Relaxed structures from a DFT study of Ni on Mo's site at the 1/2⟨111⟩ screw dislocation in Mo (Im-3m)

They can include metastable forms and reference structures, such as a clean host or a free molecule. Learned potentials proposed many of the starting structures, and made any amorphous part.

The defect in the dipole's cell (Mo692Ni), relaxed in PBEsol with the first 510 atoms held:
693
Lattice="26.8772 -24.396 1.3538 26.8772 24.396 -1.3538 0 0 8.1315" pbc="T T T"
Mo 27.551 21.079 -1.038
Mo 37.763 12.198 -0.619
Mo 14.741 12.197 -0.55
Mo 18.612 9.994 -0.378
Mo 18.611 14.401 -0.379
Mo 33.944 14.419 -0.445
Mo 18.619 5.584 -0.28
Mo 22.465 7.778 -0.258
Mo 30.125 7.75 -0.296
Mo 26.304 9.98 -0.275
Mo 22.466 12.197 -0.3
Mo 30.128 12.197 -0.337
Mo 26.304 14.414 -0.275
Mo 22.464 16.616 -0.258
Mo 30.125 16.645 -0.294
Mo 26.291 5.543 -0.197
Mo 26.291 18.851 -0.195
Mo 30.104 21.093 -0.162
Mo 18.591 1.157 -0.052
Mo 9.552 3.385 -0.087
Mo 22.445 3.35 -0.132
Mo 26.25 1.105 -0.048
Mo 26.25 23.29 -0.046
Mo 9.573 7.785 0.066
Mo 18.54 -3.298 0.217
Mo 14.756 -1.093 0.219
Mo 13.46 5.582 0.335
Mo 13.452 9.99 0.295
Mo 36.489 14.414 0.348
Mo 4.481 -1.073 0.375
Mo 50.574 -1.123 0.409
Mo 14.707 -5.544 0.492
Mo 8.275 1.167 0.533
Mo 17.328 7.789 0.514
Mo 17.321 12.197 0.467
Mo 32.672 12.197 0.495
Mo 32.671 16.646 0.538
Mo 37.745 -9.991 0.606
Mo 4.43 3.369 0.609
Mo 21.183 9.991 0.593
Mo 28.854 9.975 0.601
Mo 25.027 12.197 0.622
Mo 21.183 14.403 0.593
Mo 28.854 14.42 0.602
Mo 10.887 -7.77 0.749
Mo 13.476 1.164 0.683
Mo 17.332 3.379 0.684
Mo 28.844 5.531 0.683
Mo 21.181 5.573 0.682
Mo 25.023 7.767 0.661
Mo 25.022 16.627 0.661
Mo 21.18 18.821 0.681
Mo 28.843 18.864 0.685
Mo 10.882 -3.336 0.824
Mo 24.998 3.333 0.777
Mo 8.274 5.585 0.841
Mo 24.997 21.062 0.779
Mo 24.946 -1.106 0.948
Mo 21.143 1.14 0.86
Mo 7.066 -5.528 0.996
Mo 28.752 -3.35 1.032
Mo 17.288 -1.068 1.019
Mo 24.905 -18.852 1.096
Mo 24.905 -5.544 1.097
Mo 21.092 -3.304 1.065
Mo 12.16 3.405 1.129
Mo 12.16 7.783 1.13
Mo 32.578 -18.811 1.182
Mo 21.071 -16.646 1.194
Mo 28.732 -16.617 1.158
Mo 24.893 -14.415 1.175
Mo 21.069 -12.198 1.237
Mo 28.731 -12.198 1.2
Mo 24.893 -9.98 1.175
Mo 21.071 -7.75 1.196
Mo 28.732 -7.779 1.159
Mo 49.321 -3.351 1.222
Mo 7.031 -1.067 1.238
Mo 32.585 -14.402 1.279
Mo 17.252 -9.977 1.346
Mo 32.585 -9.994 1.279
Mo 17.254 -5.528 1.26
Mo 16.033 9.992 1.327
Mo 35.216 12.198 1.302
Mo 16.033 14.403 1.326
Mo 35.217 16.638 1.335
Mo 36.455 -12.198 1.45
Mo 13.438 -3.337 1.432
Mo 3.176 1.141 1.397
Mo 16.046 5.584 1.418
Mo 31.4 9.973 1.448
Mo 31.4 14.422 1.449
Mo 13.434 -12.198 1.52
Mo 13.433 -7.771 1.506
Mo 19.9 7.787 1.502
Mo 23.747 9.985 1.53
Mo 19.897 12.197 1.456
Mo 27.58 12.197 1.513
Mo 23.747 14.409 1.53
Mo 19.899 16.607 1.502
Mo 31.394 18.871 1.538
Mo 40.328 -9.991 1.648
Mo 10.846 1.166 1.581
Mo 6.988 3.379 1.576
Mo 19.891 3.368 1.649
Mo 23.737 5.558 1.61
Mo 27.576 7.757 1.552
Mo 27.576 16.637 1.553
Mo 23.736 18.836 1.611
Mo 16.045 1.166 1.726
Mo 27.551 3.316 1.671
Mo 27.551 21.079 1.672
Mo 27.5 -23.273 1.845
Mo 9.613 -5.544 1.763
Mo 27.5 -1.123 1.845
Mo 23.697 1.122 1.766
Mo 23.645 -21.079 1.938
Mo 23.645 -3.317 1.94
Mo 19.838 -1.074 1.882
Mo 10.861 5.582 1.923
Mo 27.46 -18.837 2
Mo 27.46 -5.559 2.001
Mo 5.78 -3.297 2.04
Mo 9.564 -1.092 2.039
Mo 23.621 -16.638 2.058
Mo 31.297 -16.608 2.109
Mo 27.449 -14.409 2.081
Mo 23.616 -12.198 2.098
Mo 27.449 -9.986 2.081
Mo 23.62 -7.758 2.059
Mo 31.297 -7.788 2.109
Mo 19.802 -5.525 2.075
Mo 15.989 -3.308 2.129
Mo 37.763 12.198 2.091
Mo 19.796 -14.423 2.162
Mo 31.3 -12.198 2.155
Mo 19.796 -9.974 2.163
Mo 1.927 -1.089 2.201
Mo 14.747 7.785 2.193
Mo 14.741 12.197 2.161
Mo 35.164 -14.403 2.285
Mo 15.981 -12.198 2.309
Mo 35.163 -9.993 2.284
Mo 15.98 -7.759 2.277
Mo 51.823 1.105 2.303
Mo 5.729 1.157 2.31
Mo 14.768 3.384 2.347
Mo 18.612 9.994 2.332
Mo 18.611 14.401 2.332
Mo 33.944 14.419 2.266
Mo 18.619 5.584 2.431
Mo 30.125 7.75 2.415
Mo 26.304 9.98 2.436
Mo 22.466 12.197 2.411
Mo 30.128 12.197 2.373
Mo 26.304 14.414 2.436
Mo 30.125 16.645 2.417
Mo 39.037 -12.198 2.483
Mo 12.16 -9.986 2.483
Mo 12.16 -5.555 2.483
Mo 12.159 -1.109 2.486
Mo 26.291 5.543 2.514
Mo 22.465 7.778 2.452
Mo 22.464 16.616 2.452
Mo 26.291 18.851 2.515
Mo 30.104 21.093 2.549
Mo 9.552 3.385 2.624
Mo 22.445 3.35 2.579
Mo 26.25 1.105 2.663
Mo 18.591 1.157 2.659
Mo 26.25 23.29 2.665
Mo 26.199 -21.062 2.832
Mo 8.331 -3.307 2.838
Mo 26.198 -3.333 2.834
Mo 22.392 -1.089 2.766
Mo 9.573 7.785 2.777
Mo 22.353 -18.865 2.926
Mo 30.016 -18.822 2.929
Mo 26.174 -16.628 2.949
Mo 26.174 -7.768 2.95
Mo 30.016 -5.574 2.929
Mo 22.352 -5.531 2.928
Mo 18.54 -3.298 2.928
Mo 14.756 -1.093 2.93
Mo 22.342 -14.42 3.009
Mo 30.013 -14.404 3.018
Mo 26.17 -12.198 2.989
Mo 22.342 -9.975 3.01
Mo 30.013 -9.992 3.018
Mo 13.46 5.582 3.046
Mo 13.452 9.99 3.005
Mo 33.869 -16.606 3.099
Mo 18.525 -12.198 3.116
Mo 33.875 -12.198 3.144
Mo 18.525 -7.75 3.074
Mo 4.481 -1.073 3.086
Mo 50.574 -1.123 3.12
Mo 36.489 14.414 3.059
Mo 14.707 -5.544 3.203
Mo 8.275 1.167 3.243
Mo 17.328 7.789 3.224
Mo 17.321 12.197 3.178
Mo 32.672 12.197 3.205
Mo 32.671 16.646 3.249
Mo 37.745 -14.406 3.317
Mo 14.708 -9.982 3.263
Mo 37.745 -9.991 3.316
Mo 4.43 3.369 3.32
Mo 21.183 9.991 3.303
Mo 28.854 9.975 3.312
Mo 25.027 12.197 3.332
Mo 21.183 14.403 3.303
Mo 28.854 14.42 3.313
Mo 13.476 1.164 3.394
Mo 17.332 3.379 3.394
Mo 28.844 5.531 3.393
Mo 21.181 5.573 3.393
Mo 25.023 7.767 3.371
Mo 25.022 16.627 3.372
Mo 21.18 18.821 3.392
Mo 28.844 18.864 3.396
Mo 10.887 -7.77 3.459
Mo 10.882 -3.336 3.535
Mo 24.998 3.333 3.488
Mo 24.997 21.062 3.489
Mo 21.143 1.14 3.571
Mo 8.274 5.585 3.552
Mo 28.753 -21.045 3.743
Mo 7.066 -5.528 3.707
Mo 28.752 -3.35 3.743
Mo 17.288 -1.068 3.73
Mo 24.946 -1.106 3.658
Mo 24.905 -18.852 3.806
Mo 24.905 -5.544 3.808
Mo 21.092 -3.304 3.775
Mo 12.16 3.405 3.839
Mo 12.16 7.783 3.84
Mo 32.578 -18.811 3.893
Mo 21.071 -16.646 3.905
Mo 28.732 -16.617 3.869
Mo 24.893 -14.415 3.885
Mo 21.069 -12.198 3.948
Mo 28.731 -12.198 3.911
Mo 24.893 -9.98 3.886
Mo 21.071 -7.75 3.906
Mo 28.732 -7.779 3.869
Mo 49.321 -3.351 3.932
Mo 7.031 -1.067 3.949
Mo 32.585 -14.402 3.989
Mo 32.585 -9.994 3.989
Mo 17.254 -5.528 3.97
Mo 16.033 9.992 4.037
Mo 35.216 12.198 4.013
Mo 16.033 14.403 4.036
Mo 35.217 16.638 4.045
Mo 17.253 -9.977 4.056
Mo 13.438 -3.337 4.143
Mo 3.176 1.141 4.108
Mo 16.046 5.584 4.129
Mo 13.434 -12.198 4.23
Mo 36.455 -12.198 4.161
Mo 13.433 -7.771 4.217
Mo 19.9 7.787 4.213
Mo 23.747 9.985 4.24
Mo 31.4 9.973 4.158
Mo 19.897 12.197 4.166
Mo 27.58 12.197 4.223
Mo 23.747 14.409 4.24
Mo 31.4 14.422 4.159
Mo 19.899 16.607 4.212
Mo 31.394 18.871 4.248
Mo 10.846 1.166 4.292
Mo 6.988 3.379 4.286
Mo 23.737 5.558 4.321
Mo 27.576 7.757 4.262
Mo 27.576 16.637 4.264
Mo 23.736 18.836 4.321
Mo 40.328 -9.991 4.359
Mo 16.045 1.166 4.437
Mo 27.551 3.316 4.381
Mo 19.891 3.368 4.359
Mo 27.551 21.079 4.383
Mo 9.613 -5.544 4.473
Mo 23.697 1.122 4.476
Mo 27.5 -23.273 4.556
Mo 23.645 -21.079 4.649
Mo 19.838 -1.074 4.593
Mo 27.5 -1.123 4.556
Mo 10.861 5.582 4.634
Mo 27.46 -18.837 4.71
Mo 27.46 -5.559 4.711
Mo 23.645 -3.317 4.651
Mo 9.564 -1.092 4.749
Mo 23.621 -16.638 4.768
Mo 31.297 -16.608 4.82
Mo 27.449 -14.409 4.792
Mo 23.616 -12.198 4.809
Mo 27.449 -9.986 4.792
Mo 23.62 -7.758 4.77
Mo 31.297 -7.788 4.819
Mo 19.802 -5.525 4.785
Mo 5.78 -3.298 4.751
Mo 15.989 -3.308 4.839
Mo 37.763 12.198 4.802
Mo 19.796 -14.423 4.873
Mo 31.3 -12.198 4.865
Mo 19.796 -9.974 4.874
Mo 1.927 -1.089 4.911
Mo 14.747 7.785 4.903
Mo 14.741 12.197 4.871
Mo 35.164 -14.403 4.996
Mo 15.981 -12.198 5.019
Mo 35.163 -9.993 4.995
Mo 15.98 -7.759 4.987
Mo 51.823 1.105 5.013
Mo 5.729 1.157 5.021
Mo 18.612 9.994 5.043
Mo 18.611 14.401 5.042
Mo 33.944 14.419 4.976
Mo 14.768 3.384 5.058
Mo 18.619 5.584 5.141
Mo 30.125 7.75 5.125
Mo 26.304 9.98 5.146
Mo 22.466 12.197 5.121
Mo 30.128 12.197 5.084
Mo 26.304 14.414 5.146
Mo 30.125 16.645 5.127
Mo 39.037 -12.198 5.193
Mo 12.16 -9.986 5.193
Mo 12.16 -5.555 5.193
Mo 12.159 -1.109 5.196
Mo 26.291 5.543 5.224
Mo 22.465 7.778 5.163
Mo 22.464 16.616 5.163
Mo 26.291 18.851 5.226
Mo 9.552 3.385 5.334
Mo 22.445 3.35 5.289
Mo 30.104 21.093 5.259
Mo 26.25 1.105 5.373
Mo 18.591 1.157 5.369
Mo 26.25 23.29 5.375
Mo 26.199 -21.062 5.543
Mo 8.331 -3.307 5.549
Mo 26.198 -3.333 5.544
Mo 22.392 -1.089 5.476
Mo 9.573 7.785 5.487
Mo 22.353 -18.865 5.636
Mo 30.016 -18.822 5.64
Mo 30.016 -5.574 5.639
Mo 22.352 -5.531 5.639
Mo 18.54 -3.298 5.638
Mo 14.756 -1.093 5.64
Mo 26.174 -16.628 5.66
Mo 22.342 -14.42 5.719
Mo 30.013 -14.404 5.729
Mo 26.17 -12.198 5.7
Mo 22.342 -9.975 5.72
Mo 30.013 -9.992 5.729
Mo 26.174 -7.768 5.661
Mo 13.452 9.99 5.716
Mo 33.869 -16.606 5.809
Mo 18.525 -12.198 5.827
Mo 18.525 -7.75 5.785
Mo 4.481 -1.073 5.796
Mo 50.574 -1.123 5.83
Mo 13.46 5.582 5.756
Mo 36.489 14.414 5.769
Mo 33.875 -12.198 5.854
Mo 14.707 -5.544 5.913
Mo 17.328 7.789 5.935
Mo 17.321 12.197 5.888
Mo 32.672 12.197 5.916
Mo 37.745 -14.406 6.027
Mo 14.708 -9.982 5.973
Mo 37.745 -9.991 6.027
Mo 8.275 1.167 5.954
Mo 4.43 3.369 6.03
Mo 21.183 9.991 6.014
Mo 28.854 9.975 6.022
Mo 25.027 12.197 6.043
Mo 21.183 14.403 6.014
Mo 28.854 14.42 6.024
Mo 32.671 16.646 5.96
Mo 13.476 1.164 6.105
Mo 17.332 3.379 6.105
Mo 28.844 5.531 6.104
Mo 21.181 5.573 6.103
Mo 25.023 7.767 6.082
Mo 25.022 16.627 6.083
Mo 21.18 18.821 6.103
Mo 28.844 18.864 6.107
Mo 10.887 -7.77 6.17
Mo 10.882 -3.336 6.245
Mo 24.998 3.333 6.198
Mo 24.997 21.062 6.2
Mo 21.143 1.14 6.281
Mo 8.274 5.585 6.262
Mo 7.066 -5.528 6.417
Mo 17.288 -1.068 6.44
Mo 24.946 -1.106 6.369
Mo 28.753 -21.045 6.454
Mo 24.905 -18.852 6.517
Mo 24.905 -5.544 6.518
Mo 28.752 -3.35 6.453
Mo 21.092 -3.304 6.486
Mo 32.578 -18.811 6.603
Mo 21.071 -16.646 6.615
Mo 28.732 -16.617 6.579
Mo 24.893 -14.415 6.596
Mo 28.731 -12.198 6.621
Mo 24.893 -9.98 6.596
Mo 21.071 -7.75 6.617
Mo 28.732 -7.779 6.58
Mo 49.321 -3.351 6.643
Mo 12.16 3.405 6.55
Mo 12.16 7.783 6.551
Mo 32.585 -14.402 6.7
Mo 21.069 -12.198 6.658
Mo 32.585 -9.994 6.7
Mo 17.254 -5.528 6.681
Mo 7.031 -1.067 6.659
Mo 16.033 9.992 6.748
Mo 35.216 12.198 6.724
Mo 16.033 14.403 6.747
Mo 17.253 -9.977 6.767
Mo 3.176 1.141 6.819
Mo 16.046 5.584 6.839
Mo 35.217 16.638 6.756
Mo 13.434 -12.198 6.941
Mo 36.455 -12.198 6.871
Mo 13.433 -7.771 6.927
Mo 13.438 -3.337 6.854
Mo 19.9 7.787 6.924
Mo 31.4 9.973 6.869
Mo 19.897 12.197 6.877
Mo 27.58 12.197 6.934
Mo 31.4 14.422 6.87
Mo 19.899 16.607 6.923
Mo 10.846 1.166 7.003
Mo 6.988 3.379 6.997
Mo 23.737 5.558 7.032
Mo 27.576 7.757 6.973
Mo 23.747 9.985 6.951
Mo 23.747 14.409 6.951
Mo 27.576 16.637 6.974
Mo 23.736 18.836 7.032
Mo 31.394 18.871 6.959
Mo 40.328 -9.991 7.069
Mo 16.045 1.166 7.148
Mo 27.551 3.316 7.092
Mo 19.891 3.368 7.07
Mo 9.613 -5.544 7.184
Mo 23.697 1.122 7.187
Mo 27.5 -23.273 7.266
Mo 19.838 -1.074 7.304
Mo 27.5 -1.123 7.266
Mo 10.861 5.582 7.345
Mo 23.645 -21.079 7.359
Mo 27.46 -18.837 7.421
Mo 27.46 -5.559 7.421
Mo 23.645 -3.317 7.361
Mo 23.621 -16.638 7.479
Mo 31.297 -16.608 7.53
Mo 27.449 -14.409 7.502
Mo 23.616 -12.198 7.519
Mo 27.449 -9.986 7.502
Mo 23.62 -7.758 7.48
Mo 31.297 -7.788 7.529
Mo 19.802 -5.525 7.496
Mo 5.78 -3.297 7.462
Mo 15.989 -3.308 7.55
Mo 9.564 -1.092 7.46
Mo 19.796 -14.423 7.583
Mo 31.3 -12.198 7.575
Mo 19.796 -9.974 7.584
Mo 1.927 -1.089 7.622
Mo 14.747 7.785 7.614
Mo 35.164 -14.403 7.705
Mo 15.981 -12.198 7.729
Mo 35.163 -9.993 7.705
Mo 15.98 -7.759 7.698
Mo 51.823 1.105 7.724
Mo 5.729 1.157 7.732
Mo 14.768 3.384 7.769
Mo 39.037 -12.198 7.903
Mo 12.16 -9.986 7.904
Mo 12.16 -5.555 7.904
Mo 12.159 -1.109 7.907
Mo 22.392 -1.089 8.187
Mo 26.199 -21.062 8.253
Mo 22.353 -18.865 8.346
Mo 30.016 -5.574 8.349
Mo 22.352 -5.531 8.349
Mo 8.33 -3.307 8.26
Mo 26.198 -3.333 8.254
Mo 30.016 -18.822 8.35
Mo 26.174 -16.628 8.37
Mo 22.342 -14.42 8.429
Mo 30.013 -14.404 8.439
Mo 26.17 -12.198 8.41
Mo 22.342 -9.975 8.43
Mo 30.013 -9.992 8.439
Mo 26.174 -7.768 8.371
Mo 33.869 -16.606 8.519
Mo 18.525 -12.198 8.537
Mo 18.525 -7.75 8.495
Mo 33.875 -12.198 8.564
Mo 37.745 -14.406 8.737
Mo 14.708 -9.982 8.684
Mo 28.753 -21.045 9.164
Mo 33.947 9.973 -0.441
Mo 30.104 3.303 -0.156
Mo 44.128 5.521 -0.114
Mo 40.348 3.294 0.012
Mo 40.308 7.757 0.146
Mo 33.87 -3.373 0.233
Mo 46.764 -3.369 0.284
Mo 42.919 -1.159 0.339
Mo 37.768 -1.062 0.253
Mo 36.499 5.52 0.431
Mo 36.492 9.977 0.353
Mo 46.718 1.071 0.511
Mo 32.675 7.746 0.545
Mo 37.741 -5.568 0.571
Mo 32.657 3.293 0.705
Mo 42.877 3.296 0.727
Mo 46.679 5.522 0.709
Mo 41.62 -7.78 0.831
Mo 36.468 1.084 0.779
Mo 28.804 1.088 0.851
Mo 42.853 7.751 0.911
Mo 41.63 -3.356 0.978
Mo 32.609 -1.157 0.971
Mo 45.491 -5.584 1.066
Ni 39.037 1.254 1.126
Mo 39.037 5.535 1.128
Mo 39.037 9.979 1.129
Mo 32.582 -5.583 1.186
Mo 17.25 -14.423 1.341
Mo 36.443 -3.355 1.273
Mo 45.465 -1.158 1.282
Mo 35.221 7.751 1.346
Mo 36.454 -7.78 1.422
Mo 49.27 1.087 1.404
Mo 41.604 1.083 1.474
Mo 35.197 3.297 1.528
Mo 45.417 3.292 1.549
Mo 31.396 5.523 1.546
Mo 40.333 -5.568 1.681
Mo 31.356 1.072 1.743
Mo 41.575 5.52 1.825
Mo 44.201 -7.787 1.862
Mo 35.155 -1.159 1.914
Mo 41.582 9.977 1.904
Mo 31.309 -3.368 1.969
Mo 44.203 -3.373 2.02
Mo 40.306 -1.063 1.997
Mo 37.766 7.758 2.111
Mo 35.157 -5.578 2.201
Mo 48.022 -1.143 2.206
Mo 37.726 3.294 2.243
Mo 44.161 1.064 2.338
Mo 33.946 9.974 2.269
Mo 47.969 3.302 2.41
Mo 33.946 5.521 2.37
Mo 39.037 -7.777 2.481
Mo 39.045 -3.376 2.484
Mo 33.896 1.064 2.628
Mo 30.103 3.303 2.555
Mo 44.125 5.521 2.595
Mo 40.286 3.28 2.715
Mo 42.915 -5.577 2.759
Mo 30.054 -1.142 2.759
Mo 33.87 -3.377 2.939
Mo 40.307 7.756 2.857
Mo 46.765 -3.369 2.994
Mo 37.715 -1.154 2.964
Mo 42.9 -1.156 3.035
Mo 18.522 -16.65 3.065
Mo 33.872 -7.788 3.101
Mo 36.487 5.54 3.144
Mo 36.49 9.978 3.064
Mo 46.718 1.071 3.219
Mo 37.74 -5.567 3.276
Mo 32.675 7.747 3.255
Mo 32.652 3.294 3.419
Mo 42.859 3.293 3.437
Mo 46.678 5.522 3.419
Mo 41.621 -7.782 3.541
Mo 36.398 1.073 3.485
Mo 28.803 1.088 3.561
Mo 42.851 7.749 3.621
Mo 41.632 -3.365 3.671
Mo 32.604 -1.157 3.682
Mo 45.491 -5.583 3.776
Mo 39.003 1.092 3.794
Mo 39.03 5.529 3.836
Mo 39.036 9.981 3.839
Mo 32.583 -5.583 3.897
Mo 36.433 -3.376 3.989
Mo 45.469 -1.158 3.988
Mo 17.25 -14.423 4.051
Mo 36.452 -7.782 4.132
Mo 49.27 1.088 4.114
Mo 35.222 7.75 4.058
Mo 41.615 1.078 4.202
Mo 35.199 3.299 4.239
Mo 45.415 3.292 4.256
Mo 31.396 5.524 4.257
Mo 40.335 -5.576 4.395
Mo 31.355 1.072 4.457
Mo 41.573 5.517 4.528
Mo 44.201 -7.788 4.573
Mo 35.144 -1.174 4.638
Mo 41.582 9.977 4.614
Mo 31.31 -3.368 4.681
Mo 44.2 -3.375 4.727
Mo 40.352 -1.155 4.726
Mo 37.765 7.759 4.824
Mo 35.158 -5.579 4.914
Mo 48.022 -1.143 4.916
Mo 37.752 3.308 4.937
Mo 44.169 1.059 5.038
Mo 33.947 9.973 4.98
Mo 47.97 3.303 5.12
Mo 33.947 5.523 5.084
Mo 39.037 -7.778 5.192
Mo 39.037 -3.393 5.192
Mo 33.905 1.06 5.347
Mo 30.104 3.304 5.266
Mo 44.127 5.523 5.304
Mo 40.323 3.307 5.449
Mo 42.915 -5.58 5.47
Mo 30.053 -1.142 5.469
Mo 40.308 7.758 5.565
Mo 33.873 -3.375 5.656
Mo 46.764 -3.369 5.705
Mo 37.722 -1.154 5.657
Mo 42.93 -1.176 5.747
Mo 18.522 -16.65 5.775
Mo 33.872 -7.787 5.811
Mo 36.492 9.977 5.774
Mo 46.719 1.071 5.929
Mo 36.501 5.517 5.86
Mo 37.739 -5.576 5.989
Mo 32.675 7.747 5.966
Mo 32.659 3.293 6.129
Mo 42.875 3.299 6.147
Mo 46.679 5.523 6.13
Mo 36.46 1.079 6.183
Mo 41.622 -7.782 6.252
Mo 28.804 1.087 6.273
Mo 42.852 7.75 6.331
Mo 41.641 -3.377 6.394
Mo 32.606 -1.158 6.397
Mo 45.491 -5.584 6.487
Mo 32.583 -5.582 6.607
Mo 39.074 1.093 6.587
Mo 39.043 5.529 6.552
Mo 39.038 9.981 6.55
Mo 36.442 -3.364 6.712
Mo 45.469 -1.158 6.703
Mo 17.25 -14.423 6.762
Mo 36.452 -7.781 6.843
Mo 49.271 1.088 6.825
Mo 35.223 7.749 6.768
Mo 41.677 1.071 6.899
Mo 35.214 3.294 6.949
Mo 45.422 3.293 6.967
Mo 31.396 5.523 6.967
Mo 40.333 -5.568 7.107
Mo 31.356 1.072 7.166
Mo 41.587 5.54 7.243
Mo 44.202 -7.788 7.283
Mo 35.174 -1.155 7.349
Mo 41.584 9.978 7.325
Mo 31.309 -3.369 7.391
Mo 44.203 -3.377 7.446
Mo 40.357 -1.155 7.418
Mo 37.767 7.757 7.532
Mo 35.158 -5.576 7.624
Mo 48.021 -1.143 7.627
Mo 37.789 3.28 7.672
Mo 44.178 1.064 7.758
Mo 47.971 3.302 7.831
Mo 33.948 5.521 7.792
Mo 39.037 -7.777 7.902
Mo 39.029 -3.376 7.9
Mo 33.913 1.064 8.048
Mo 42.916 -5.579 8.182
Mo 30.052 -1.142 8.18
Mo 18.522 -16.649 8.486
Mo 33.872 -7.787 8.522
